Relaxed structures from a DFT study of a Ga vacancy near the interface of Al2O3 on GaN(0001)

They can include metastable forms and reference structures, such as a clean host or a free molecule. Learned potentials proposed many of the starting structures, and made any amorphous part.

A periodic cell (Al52Ga74H4N75O79, charge +4, net moment 1 μB), relaxed in HSE06:
284
Lattice="11.4785 0 0 -0.4415 11.47 0 -0.3313 -0.3754 23.6772" pbc="T T T"
N 0.784 10.082 0.044
N 8.727 2.438 0.104
N 2.51 3.987 0.053
N 10.939 4.771 0.102
N 0.314 1.675 0.193
N 4.714 6.253 0.18
N 1.653 7.052 0.249
N 6.946 8.552 0.175
N 3.9 9.355 0.198
N 6.525 0.146 0.266
N 10.027 7.839 0.315
N 9.139 10.865 0.302
Ga 7.312 3.647 0.644
N 7.832 5.49 0.622
Ga 5.134 1.453 0.657
Ga 2.141 2.18 0.671
Ga 4.287 4.44 0.717
Ga 2.534 10.617 0.727
Ga 8.289 0.708 0.848
Ga 10.462 2.998 0.752
Ga 1.221 5.223 0.767
Ga 9.659 6.023 0.806
Ga 6.459 6.807 0.786
Ga 3.441 7.571 0.796
Ga 0.335 8.364 0.825
Ga 10.954 11.325 0.787
Ga 8.657 9.073 0.911
Ga 5.652 9.81 0.859
N 5.17 1.395 2.673
N 2.095 2.179 2.661
N 10.487 2.962 2.723
N 7.362 3.612 2.726
N 4.289 4.45 2.696
N 1.219 5.247 2.733
Ga 7.823 5.449 2.689
N 3.406 7.554 2.746
N 2.535 10.601 2.709
N 10.937 11.357 2.744
N 8.281 0.659 2.79
N 9.648 6.015 2.827
N 6.461 6.779 2.816
N 0.338 8.327 2.773
N 5.664 9.799 2.837
N 8.681 9.053 2.871
Ga 3.411 0.914 3.318
Ga 0.342 1.681 3.336
Ga 5.602 3.169 3.3
Ga 2.529 3.948 3.323
Ga 4.707 6.237 3.305
Ga 6.502 0.154 3.365
Ga 8.731 2.443 3.356
Ga 10.948 4.725 3.373
Ga 1.65 7.032 3.366
Ga 10.059 7.803 3.385
Ga 3.854 9.338 3.363
Ga 0.791 10.109 3.382
Ga 9.171 10.863 3.381
Ga 6.942 8.482 3.48
N 4.473 6.202 5.231
N 6.526 0.142 5.336
N 3.407 0.928 5.294
N 0.33 1.696 5.309
N 8.754 2.458 5.331
N 5.612 3.194 5.285
N 2.522 3.953 5.303
N 10.946 4.735 5.347
N 1.637 7.041 5.338
N 3.868 9.356 5.335
N 0.785 10.126 5.339
N 9.183 10.874 5.346
N 10.079 7.845 5.353
N 6.956 8.409 5.586
Ga 4.281 4.433 5.928
Ga -0.077 -0.066 5.999
Ga 8.293 0.634 5.984
Ga 5.145 1.385 5.952
Ga 2.085 2.181 5.97
Ga 10.522 2.953 6.005
Ga 7.308 3.404 6.021
Ga 1.274 5.249 5.989
Ga 3.382 7.61 5.957
Ga 0.394 8.374 5.996
Ga 5.578 9.882 6.037
Ga 2.534 10.64 5.98
Ga 9.958 6.137 6.074
Ga 8.853 9.141 6.053
N 7.007 7.187 6.216
N 6.85 7.113 7.473
N -0.062 -0.063 7.949
N 8.293 0.708 7.925
N 5.171 1.49 7.889
N 2.097 2.213 7.927
N 10.529 2.978 7.946
N 7.404 3.789 7.855
N 4.308 4.52 7.855
N 9.644 6.058 7.919
N 3.416 7.622 7.894
N 0.35 8.346 7.941
N 5.602 9.962 7.946
N 2.531 10.651 7.923
N 1.228 5.284 7.955
N 8.814 9.164 7.958
Ga 5.614 3.255 8.531
Ga 7.89 5.541 8.492
Ga 4.505 6.252 8.545
Ga 7.012 8.826 8.541
Ga 6.507 0.276 8.595
Ga 3.416 0.95 8.601
Ga 8.771 2.474 8.565
Ga 2.539 3.966 8.566
Ga 10.938 4.747 8.623
Ga 1.639 7.086 8.606
Ga 10.089 7.851 8.646
Ga 3.848 9.414 8.587
Ga 0.795 10.121 8.643
Ga 9.229 10.957 8.629
Ga 0.362 1.687 8.657
N 5.643 3.286 10.419
N 7.811 5.588 10.422
N 4.806 6.352 10.375
N 6.998 8.708 10.426
N 6.498 0.285 10.52
N 3.403 0.951 10.537
N 8.747 2.504 10.467
N 2.612 4.005 10.502
N 3.856 9.407 10.497
N 0.352 1.664 10.628
N 10.884 4.775 10.559
N 1.71 7.056 10.56
N 10.081 7.788 10.556
N 0.805 10.045 10.588
N 9.223 10.931 10.553
Ga 7.399 3.764 11.044
Ga 1.236 5.245 11.034
Ga 4.387 4.566 11.095
Ga 6.533 6.916 11.059
Ga 3.491 7.631 11.111
Ga 8.788 9.151 11.126
Ga 5.631 9.961 11.089
Ga 8.286 0.723 11.197
Ga 5.15 1.546 11.179
Ga 2.131 2.235 11.226
Ga 10.486 2.954 11.171
Ga 2.536 10.645 11.236
Ga -0.056 -0.168 11.339
Ga 9.543 6.054 11.277
Ga 0.354 8.27 11.296
H 8.335 0.716 12.73
O 7.323 3.405 12.844
O 1.12 5.051 12.841
O 6.619 7.419 12.803
O 4.785 1.979 12.917
O 4.797 4.808 12.899
O 3.921 7.51 12.873
O 9.094 8.982 12.928
O 5.344 10.009 12.886
O 1.83 2.475 13.04
O 10.396 3.018 13.072
O 9.037 6.143 13.1
O -0.229 10.725 13.108
O 2.565 10.837 13.098
O 0.246 7.86 13.163
Al 5.606 3.317 13.739
Al 8.168 7.687 13.677
Al 0.506 3.615 13.804
Al 5.327 8.396 13.821
Al 8.711 2.895 13.882
Al 4.056 6.083 13.92
Al 0.862 6.395 13.961
Al 4.162 10.889 13.961
Al 10.589 9.219 14.101
Al 1.144 11.14 14.345
Al 2.833 2.395 14.523
O 8.669 1.326 14.752
O -0.271 5.224 14.805
O 2.464 6.208 14.752
O 6.987 8.629 14.841
Al 9.357 5.737 14.9
O 5.534 0.486 14.995
O 4.115 3.597 14.959
O 5.118 6.877 15.043
O 4.271 9.419 14.978
O 8.977 4.03 15.149
O 9.652 7.626 15.077
O 3.053 0.737 15.204
O 0.437 0.782 15.215
O 6.679 2.964 15.176
O 0.713 9.608 15.234
O 9.458 10.258 15.227
Al 10.162 0.515 15.391
O 1.362 3.151 15.354
Al 7.032 1.164 15.581
O 7.551 5.956 15.642
Al 7.973 9.649 15.936
Al 6.526 7.332 16.125
Al 7.464 4.223 16.233
Al 4.512 0.842 16.494
Al 2.45 6.515 16.498
O 7.249 11.092 16.547
Al -0.104 5.091 16.607
Al 0.632 2.006 16.656
Al 4.292 3.956 16.684
Al 4.095 9.167 16.67
O 10.335 1.495 16.842
O 0.752 6.578 16.801
O 9.769 5.822 16.918
O 2.622 8.225 16.855
Al 0.979 9.043 16.884
Al 9.624 7.611 17.006
O 7.979 8.277 17.069
O 6.152 1.445 17.192
O 3.799 2.364 17.261
O 5.885 4.515 17.264
O 3.197 5.203 17.41
O 5.346 8.054 17.356
O 10.762 8.899 17.431
O 0.07 3.612 17.521
O 3.99 10.76 17.465
O 8.498 3.817 17.726
Al 9.496 2.432 18.034
Al 7.119 0.344 18.067
O 1.518 1.429 18.163
O 1.54 9.834 18.476
Al 9.09 5.357 18.601
O 8.469 1.154 18.761
Al 3.232 2.296 18.933
Al 5.831 4.628 19.043
O 9.683 7.179 18.972
Al 5.073 7.678 19.066
Al 10.287 9.338 19.095
Al 1.533 -0.035 19.209
O 5.906 10.765 19.254
O -0.636 11.047 19.295
Al 0.291 3.465 19.378
O 2.127 3.674 19.407
Al 2.913 5.319 19.377
O 4.645 6.003 19.402
O 1.638 6.632 19.447
O 3.741 8.801 19.446
O 8.693 10.107 19.405
Al 4.088 10.641 19.363
O 10.514 2.216 19.498
O 10.66 4.941 19.491
O 7.479 5.228 19.535
O 3.387 0.59 19.605
Al 9.847 0.5 19.69
O 4.8 3.296 19.651
Al 1.927 8.437 19.653
Al -0.23 6.666 19.82
Al 7.114 9.667 19.88
O 6.499 8.069 19.967
O 0.083 8.503 20.087
O 1.571 -0.3 21.138
O 6.714 2.089 21.33
O 0.505 3.612 21.315
O 3.061 5.13 21.305
Al 7.588 5.137 21.304
O 3.972 10.613 21.335
O 9.306 0.624 21.428
O 3.412 2.276 21.549
Al 5.223 2.941 21.499
O 2.022 8.629 21.479
O 8.879 3.906 21.602
O 5.864 4.782 21.615
O 10.753 6.324 21.567
Al 3.158 0.446 21.654
O 7.239 9.721 21.658
Al 2.224 3.629 21.811
O 7.98 6.822 21.797
O 4.821 7.628 21.769
O 10.012 9.239 21.781
Al 0.463 9.576 21.758
Al 8.318 2.121 21.888
Al 10.577 4.526 21.872
Al 6.61 8.045 21.896
Al 4.486 5.883 21.985
Al 3.65 8.995 22
Al 8.755 10.461 22.144
Al 9.598 7.514 22.157
H 6.225 -0.29 22.923
H -0.043 1.277 22.85
H 1.317 6.713 22.908
N 3.076 0.498 23.649
N 5.237 2.836 23.65

A periodic cell (Al52Ga74H4N75O79, charge +4, net moment 1 μB), relaxed in HSE06:
284
Lattice="11.4785 0 0 -0.4415 11.47 0 -0.3313 -0.3754 23.6772" pbc="T T T"
N 5.575 3.233 0.008
N 0.79 10.089 0.049
N 8.746 2.441 0.107
N 2.541 4.003 0.084
N 10.966 4.774 0.099
N 0.336 1.681 0.203
N 4.732 6.267 0.189
N 6.957 8.564 0.17
N 3.902 9.357 0.211
N 6.533 0.164 0.264
N 1.682 7.064 0.282
N 10.042 7.846 0.318
N 9.148 10.869 0.303
Ga 7.331 3.648 0.644
N 7.859 5.49 0.606
Ga 5.142 1.47 0.666
Ga 2.16 2.194 0.69
Ga 2.538 10.629 0.729
Ga 8.302 0.712 0.849
Ga 10.481 3.003 0.752
Ga 4.314 4.473 0.759
Ga 1.239 5.232 0.78
Ga 9.687 6.024 0.796
Ga 6.488 6.81 0.767
Ga 3.473 7.575 0.838
Ga 0.349 8.371 0.833
Ga 5.658 9.826 0.846
Ga 10.961 11.332 0.795
Ga 8.667 9.078 0.911
N 5.176 1.424 2.682
N 2.116 2.213 2.682
N 10.507 2.964 2.723
N 7.389 3.619 2.731
N 1.245 5.258 2.745
Ga 7.862 5.449 2.668
N 2.531 10.622 2.709
N 8.291 0.661 2.79
N 4.336 4.522 2.781
N 9.681 6.009 2.817
N 6.514 6.79 2.781
N 3.455 7.552 2.814
N 0.355 8.329 2.785
N 5.654 9.825 2.82
N 10.938 11.365 2.753
N 8.68 9.049 2.879
Ga 3.419 0.933 3.327
Ga 0.36 1.688 3.347
Ga 5.631 3.19 3.319
Ga 6.507 0.175 3.358
Ga 8.753 2.442 3.357
Ga 2.566 3.982 3.353
Ga 10.976 4.722 3.375
Ga 4.809 6.302 3.386
Ga 1.673 7.037 3.384
Ga 10.067 7.797 3.382
Ga 6.917 8.503 3.449
Ga 3.848 9.372 3.37
Ga 0.791 10.116 3.389
Ga 9.171 10.855 3.396
N 6.516 0.162 5.325
N 3.405 0.955 5.296
N 0.353 1.689 5.319
N 8.78 2.427 5.33
N 5.643 3.23 5.297
N 2.626 4.034 5.328
N 10.995 4.714 5.346
N 1.688 7.046 5.349
N 10.063 7.807 5.347
N 3.819 9.404 5.328
N 0.765 10.123 5.34
N 9.141 10.794 5.359
N 5.042 6.523 5.519
N 6.755 8.297 5.53
Ga 11.37 -0.09 6.004
Ga 8.293 0.601 5.984
Ga 5.14 1.407 5.959
Ga 2.111 2.224 5.982
Ga 10.54 2.938 6.013
Ga 7.342 3.361 6.039
Ga 4.391 4.525 5.986
Ga 1.31 5.26 6.013
Ga 3.395 7.67 6.001
Ga 0.389 8.37 6.003
Ga 8.737 9.019 6.041
Ga 5.533 9.906 6.002
Ga 2.499 10.674 5.99
Ga 10.003 6.104 6.077
N 6.203 7.118 6.117
N 6.402 6.936 7.513
N -0.097 -0.083 7.948
N 8.278 0.685 7.918
N 5.161 1.476 7.889
N 2.085 2.225 7.931
N 10.516 2.963 7.948
N 7.4 3.759 7.863
N 4.301 4.539 7.882
N 9.599 6.038 7.898
N 3.379 7.622 7.913
N 0.323 8.329 7.939
N 8.742 9.097 7.942
N 5.586 9.928 7.912
N 2.503 10.659 7.926
N 1.202 5.281 7.962
Ga 5.595 3.248 8.533
Ga 7.838 5.535 8.466
Ga 4.693 6.334 8.456
Ga 6.944 8.705 8.492
Ga 6.494 0.242 8.584
Ga 3.399 0.954 8.605
Ga 8.762 2.447 8.572
Ga 2.548 3.988 8.57
Ga 10.915 4.732 8.625
Ga 1.641 7.078 8.613
Ga 10.06 7.829 8.633
Ga 3.82 9.408 8.579
Ga 0.77 10.107 8.643
Ga 9.188 10.905 8.612
Ga 0.35 1.671 8.655
N 5.628 3.274 10.419
N 7.79 5.577 10.403
N 4.795 6.35 10.351
N 6.969 8.676 10.395
N 6.481 0.266 10.505
N 3.388 0.945 10.538
N 8.734 2.482 10.471
N 2.597 3.998 10.504
N 10.062 7.771 10.542
N 3.836 9.4 10.489
N 9.201 10.904 10.537
N 0.339 1.65 10.626
N 10.865 4.762 10.557
N 1.691 7.047 10.563
N 0.788 10.033 10.585
Ga 7.385 3.75 11.034
Ga 1.221 5.236 11.028
Ga 4.375 4.582 11.066
Ga 6.503 6.896 11.061
Ga 3.487 7.608 11.085
Ga 8.757 9.126 11.105
Ga 5.615 9.939 11.07
Ga 8.268 0.697 11.19
Ga 5.138 1.534 11.174
Ga 2.118 2.231 11.225
Ga 10.472 2.94 11.17
Ga 2.521 10.635 11.233
Ga 9.521 6.041 11.265
Ga 0.336 8.257 11.287
Ga -0.519 11.286 11.329
H 8.312 0.682 12.724
O 7.318 3.405 12.837
O 1.105 5.045 12.837
O 6.611 7.414 12.801
O 4.792 1.957 12.918
O 4.784 4.8 12.885
O 3.913 7.505 12.86
O 9.082 8.974 12.911
O 5.339 10 12.872
O 1.819 2.47 13.044
O 10.386 3.013 13.07
O 9.026 6.135 13.093
O -0.241 10.722 13.102
O 2.558 10.838 13.096
O 0.231 7.859 13.159
Al 5.598 3.315 13.725
Al 8.159 7.683 13.668
Al 0.495 3.611 13.8
Al 5.316 8.389 13.809
Al 8.701 2.895 13.88
Al 4.047 6.078 13.906
Al 4.163 10.886 13.947
Al 0.853 6.393 13.95
Al 10.579 9.216 14.086
Al 1.137 11.14 14.335
Al 2.821 2.397 14.527
O 8.665 1.324 14.746
O 2.454 6.208 14.744
O -0.28 5.226 14.801
O 6.979 8.625 14.837
Al 9.35 5.734 14.892
O 5.531 0.474 14.995
O 4.108 3.596 14.954
O 5.108 6.87 15.037
O 4.264 9.416 14.968
O 8.976 4.025 15.15
O 9.646 7.621 15.071
O 3.044 0.742 15.21
O 0.429 0.782 15.208
O 6.675 2.963 15.169
O 0.71 9.612 15.23
O 9.451 10.251 15.218
Al 10.153 0.508 15.385
O 1.348 3.154 15.36
Al 7.028 1.161 15.575
O 7.547 5.951 15.637
Al 7.968 9.644 15.932
Al 6.518 7.326 16.115
Al 7.464 4.219 16.232
Al 4.508 0.839 16.487
Al 2.444 6.51 16.492
O 7.252 11.091 16.547
Al -0.112 5.075 16.599
Al 0.623 1.996 16.652
Al 4.296 3.958 16.676
Al 4.089 9.165 16.66
O 10.332 1.474 16.846
O 0.754 6.547 16.823
O 9.765 5.82 16.92
O 2.612 8.224 16.851
Al 0.982 9.062 16.882
Al 9.625 7.609 16.997
O 7.979 8.273 17.066
O 6.151 1.443 17.186
O 3.803 2.366 17.258
O 5.889 4.514 17.263
O 5.342 8.053 17.349
O 3.209 5.209 17.407
O 10.767 8.895 17.429
O 0.04 3.597 17.524
O 3.985 10.757 17.463
O 8.499 3.816 17.729
Al 9.511 2.437 18.032
Al 7.124 0.35 18.063
O 1.52 1.429 18.162
O 1.544 9.842 18.478
Al 9.094 5.356 18.603
O 8.472 1.162 18.763
Al 3.231 2.298 18.924
Al 5.837 4.632 19.039
O 9.689 7.177 18.976
Al 5.074 7.681 19.061
Al 10.29 9.336 19.093
Al 1.534 -0.031 19.213
O 5.907 10.772 19.252
O -0.633 11.045 19.299
Al 0.299 3.461 19.381
O 2.132 3.679 19.391
Al 2.919 5.321 19.372
O 4.651 6.006 19.405
O 3.744 8.803 19.448
O 8.696 10.109 19.401
Al 4.088 10.644 19.359
O 10.52 2.213 19.506
O 10.665 4.936 19.508
O 7.483 5.228 19.541
O 1.647 6.635 19.456
O 3.391 0.598 19.61
Al 9.849 0.5 19.688
O 4.807 3.301 19.655
Al 1.931 8.439 19.654
Al -0.221 6.667 19.82
Al 7.116 9.674 19.875
O 6.498 8.075 19.965
O 0.088 8.506 20.087
O 1.576 -0.293 21.144
O 0.528 3.61 21.325
O 3.07 5.13 21.311
Al 7.596 5.14 21.31
O 3.974 10.615 21.341
O 9.31 0.627 21.429
O 6.717 2.099 21.357
Al 5.226 2.955 21.496
O 2.023 8.632 21.484
O 3.424 2.284 21.564
O 8.891 3.91 21.606
O 5.87 4.79 21.627
O 10.766 6.331 21.573
Al 3.166 0.453 21.657
O 7.245 9.728 21.654
Al 2.24 3.636 21.839
O 7.988 6.83 21.797
O 4.826 7.634 21.776
O 10.019 9.244 21.783
Al 0.467 9.581 21.759
Al 8.33 2.126 21.89
Al 10.593 4.53 21.862
Al 6.616 8.053 21.89
Al 4.492 5.89 21.99
Al 3.651 8.996 22.007
Al 8.761 10.464 22.144
Al 9.608 7.519 22.157
H 6.23 -0.262 22.921
H -0.012 1.281 22.861
H 1.365 6.732 22.94
N 3.086 0.509 23.658

A periodic cell (Al52Ga74H4N75O79, charge +3), relaxed in HSE06:
284
Lattice="11.4785 0 0 -0.4415 11.47 0 -0.3313 -0.3754 23.6772" pbc="T T T"
N 0.785 10.082 0.044
N 8.728 2.436 0.106
N 2.513 3.988 0.063
N 10.943 4.771 0.111
N 0.316 1.675 0.198
N 4.713 6.254 0.172
N 6.946 8.553 0.17
N 3.902 9.353 0.204
N 6.525 0.146 0.27
N 1.658 7.052 0.254
N 10.029 7.839 0.313
N 9.14 10.864 0.304
N 7.832 5.491 0.601
Ga 5.135 1.456 0.667
Ga 2.144 2.181 0.686
Ga 7.311 3.649 0.65
Ga 4.292 4.45 0.742
Ga 2.536 10.615 0.737
Ga 10.463 2.997 0.761
Ga 1.225 5.225 0.785
Ga 9.656 6.022 0.812
Ga 6.451 6.808 0.799
Ga 3.449 7.564 0.823
Ga 0.339 8.361 0.833
Ga 10.955 11.324 0.795
Ga 8.289 0.706 0.856
Ga 8.655 9.069 0.918
Ga 5.654 9.807 0.872
N 5.17 1.395 2.675
N 2.096 2.181 2.667
N 10.486 2.962 2.727
N 7.361 3.615 2.721
N 4.294 4.458 2.703
N 1.219 5.247 2.74
Ga 7.814 5.456 2.693
N 2.536 10.601 2.712
N 10.937 11.358 2.747
N 8.28 0.661 2.794
N 9.646 6.015 2.825
N 6.458 6.782 2.796
N 3.414 7.551 2.755
N 0.34 8.327 2.775
N 5.667 9.796 2.844
N 8.681 9.054 2.872
Ga 3.411 0.913 3.327
Ga 0.344 1.683 3.345
Ga 5.596 3.175 3.312
Ga 2.539 3.955 3.344
Ga 6.499 0.151 3.374
Ga 8.727 2.447 3.362
Ga 10.948 4.728 3.38
Ga 4.714 6.24 3.43
Ga 1.662 7.033 3.385
Ga 10.061 7.804 3.391
Ga 3.854 9.329 3.377
Ga 0.792 10.106 3.389
Ga 9.17 10.862 3.388
Ga 6.941 8.467 3.494
N 6.52 0.136 5.342
N 3.401 0.92 5.299
N 0.324 1.695 5.314
N 8.744 2.463 5.335
N 5.598 3.19 5.287
N 2.515 3.941 5.312
N 10.936 4.737 5.349
N 4.638 6.244 5.302
N 1.623 7.047 5.344
N 3.86 9.344 5.34
N 0.78 10.128 5.343
N 10.078 7.851 5.356
N 9.179 10.878 5.351
N 6.972 8.409 5.597
Ga 4.292 4.529 5.894
Ga 3.443 7.53 5.915
Ga -0.079 -0.066 6
Ga 8.284 0.637 5.983
Ga 5.138 1.392 5.951
Ga 2.087 2.187 5.969
Ga 10.517 2.956 6.003
Ga 7.29 3.416 6.015
Ga 1.282 5.253 5.979
Ga 0.401 8.369 5.996
Ga 5.572 9.86 6.032
Ga 2.538 10.624 5.979
Ga 9.948 6.143 6.071
Ga 8.847 9.142 6.052
N 7.059 7.184 6.233
N 6.875 7.112 7.488
N 8.29 0.711 7.926
N 5.169 1.489 7.891
N 2.094 2.21 7.931
N 10.526 2.979 7.947
N 7.403 3.794 7.854
N 4.301 4.516 7.854
N 9.651 6.06 7.921
N 3.409 7.623 7.888
N 0.348 8.35 7.945
N 5.6 9.961 7.947
N 2.528 10.652 7.926
N -0.064 -0.06 7.952
N 1.226 5.283 7.954
N 8.814 9.171 7.963
Ga 5.605 3.262 8.517
Ga 7.887 5.555 8.477
Ga 4.517 6.258 8.508
Ga 7.008 8.824 8.535
Ga 6.502 0.274 8.588
Ga 3.414 0.95 8.596
Ga 8.763 2.482 8.557
Ga 2.545 3.969 8.553
Ga 10.941 4.75 8.614
Ga 1.647 7.087 8.59
Ga 10.09 7.853 8.641
Ga 3.842 9.403 8.572
Ga 0.795 10.121 8.638
Ga 9.226 10.961 8.626
Ga 0.362 1.69 8.652
N 5.643 3.287 10.414
N 7.812 5.59 10.417
N 4.81 6.355 10.357
N 6.999 8.71 10.425
N 6.496 0.286 10.518
N 3.402 0.953 10.538
N 8.744 2.507 10.464
N 2.61 4.006 10.5
N 3.854 9.407 10.492
N 0.351 1.666 10.63
N 10.883 4.775 10.557
N 1.708 7.056 10.557
N 10.08 7.79 10.555
N 0.804 10.047 10.589
N 9.222 10.935 10.554
Ga 7.396 3.768 11.035
Ga 1.236 5.245 11.023
Ga 6.531 6.916 11.046
Ga 4.387 4.573 11.076
Ga 3.494 7.626 11.094
Ga 8.787 9.153 11.118
Ga 5.629 9.96 11.078
Ga 8.282 0.727 11.19
Ga 5.149 1.55 11.172
Ga 2.131 2.24 11.221
Ga 10.483 2.957 11.162
Ga 2.538 10.646 11.23
Ga -0.056 -0.165 11.332
Ga 9.54 6.054 11.266
Ga 0.355 8.269 11.286
H 8.33 0.729 12.724
O 7.321 3.413 12.841
O 1.115 5.051 12.836
O 6.617 7.414 12.797
O 4.794 1.974 12.916
O 4.787 4.805 12.891
O 3.918 7.506 12.864
O 9.092 8.984 12.925
O 5.348 10.002 12.881
O 1.83 2.477 13.043
O 10.393 3.017 13.069
O 9.036 6.143 13.098
O -0.23 10.727 13.105
O 2.568 10.842 13.1
O 0.244 7.866 13.163
Al 5.604 3.322 13.729
Al 8.166 7.686 13.666
Al 0.502 3.615 13.796
Al 5.325 8.386 13.81
Al 8.709 2.895 13.873
Al 4.046 6.08 13.913
Al 0.855 6.395 13.951
Al 4.17 10.878 13.951
Al 10.588 9.221 14.09
Al 1.142 11.149 14.335
Al 2.826 2.404 14.53
O 2.454 6.213 14.75
O 8.663 1.328 14.751
O -0.279 5.226 14.799
O 6.984 8.624 14.836
Al 9.351 5.736 14.895
O 5.524 0.479 14.995
O 4.111 3.603 14.961
O 5.114 6.87 15.035
O 4.27 9.411 14.973
O 8.975 4.026 15.146
O 9.652 7.624 15.076
O 0.426 0.791 15.198
O 3.038 0.75 15.215
O 6.67 2.964 15.175
O 0.714 9.624 15.235
O 9.455 10.254 15.223
Al 10.154 0.511 15.383
O 1.351 3.159 15.359
Al 7.024 1.163 15.577
O 7.545 5.949 15.639
Al 7.971 9.644 15.932
Al 6.521 7.326 16.118
Al 7.464 4.218 16.235
Al 4.503 0.84 16.492
Al 2.437 6.507 16.5
O 7.246 11.088 16.542
Al -0.119 5.068 16.601
Al 0.625 1.992 16.651
Al 4.298 3.957 16.686
Al 4.088 9.16 16.666
O 10.332 1.464 16.847
O 0.749 6.536 16.829
O 2.605 8.223 16.847
O 9.76 5.819 16.913
Al 0.981 9.075 16.887
Al 9.628 7.608 17.001
O 7.98 8.271 17.064
O 6.149 1.439 17.189
O 3.801 2.366 17.264
O 5.891 4.511 17.274
O 5.341 8.047 17.349
O 3.208 5.207 17.407
O 10.767 8.897 17.429
O 0.029 3.585 17.516
O 3.983 10.755 17.459
O 8.501 3.812 17.725
Al 9.516 2.435 18.03
Al 7.124 0.345 18.064
O 1.513 1.419 18.153
O 1.542 9.842 18.479
Al 9.089 5.355 18.6
O 8.472 1.16 18.756
Al 3.244 2.302 18.941
O 9.686 7.183 18.967
Al 5.835 4.626 19.056
Al 5.072 7.676 19.064
Al 10.283 9.33 19.097
Al 1.53 -0.03 19.214
O 5.905 10.767 19.249
O -0.638 11.04 19.301
Al 0.291 3.464 19.381
O 2.122 3.676 19.38
Al 2.915 5.316 19.377
O 4.647 6.002 19.4
O 3.74 8.801 19.432
O 8.688 10.106 19.389
Al 4.085 10.641 19.361
O 10.519 2.21 19.505
O 10.668 4.944 19.472
O 7.487 5.224 19.542
O 1.646 6.633 19.453
O 3.388 0.593 19.602
Al 9.844 0.497 19.688
O 4.798 3.294 19.655
Al 1.929 8.438 19.654
Al -0.225 6.663 19.815
Al 7.112 9.669 19.878
O 6.498 8.071 19.961
O 0.087 8.499 20.084
O 1.571 -0.296 21.139
O 6.718 2.097 21.327
O 0.512 3.622 21.313
O 3.064 5.122 21.3
Al 7.593 5.136 21.317
O 3.968 10.61 21.331
O 9.302 0.62 21.425
O 3.405 2.276 21.545
Al 5.224 2.943 21.518
O 2.024 8.634 21.477
O 8.889 3.904 21.602
O 5.863 4.785 21.604
O 10.75 6.32 21.561
Al 3.158 0.446 21.664
O 7.24 9.723 21.653
Al 2.226 3.632 21.835
O 7.982 6.828 21.79
O 4.819 7.63 21.76
O 10.011 9.239 21.772
Al 0.464 9.579 21.764
Al 8.32 2.121 21.893
Al 10.583 4.525 21.89
Al 6.609 8.047 21.901
Al 4.484 5.884 21.989
Al 3.65 8.995 22.014
Al 9.6 7.513 22.159
Al 8.755 10.46 22.15
H 6.224 -0.293 22.928
H -0.039 1.277 22.855
H 1.329 6.711 22.913
N 5.235 2.839 23.646
N 3.076 0.498 23.651
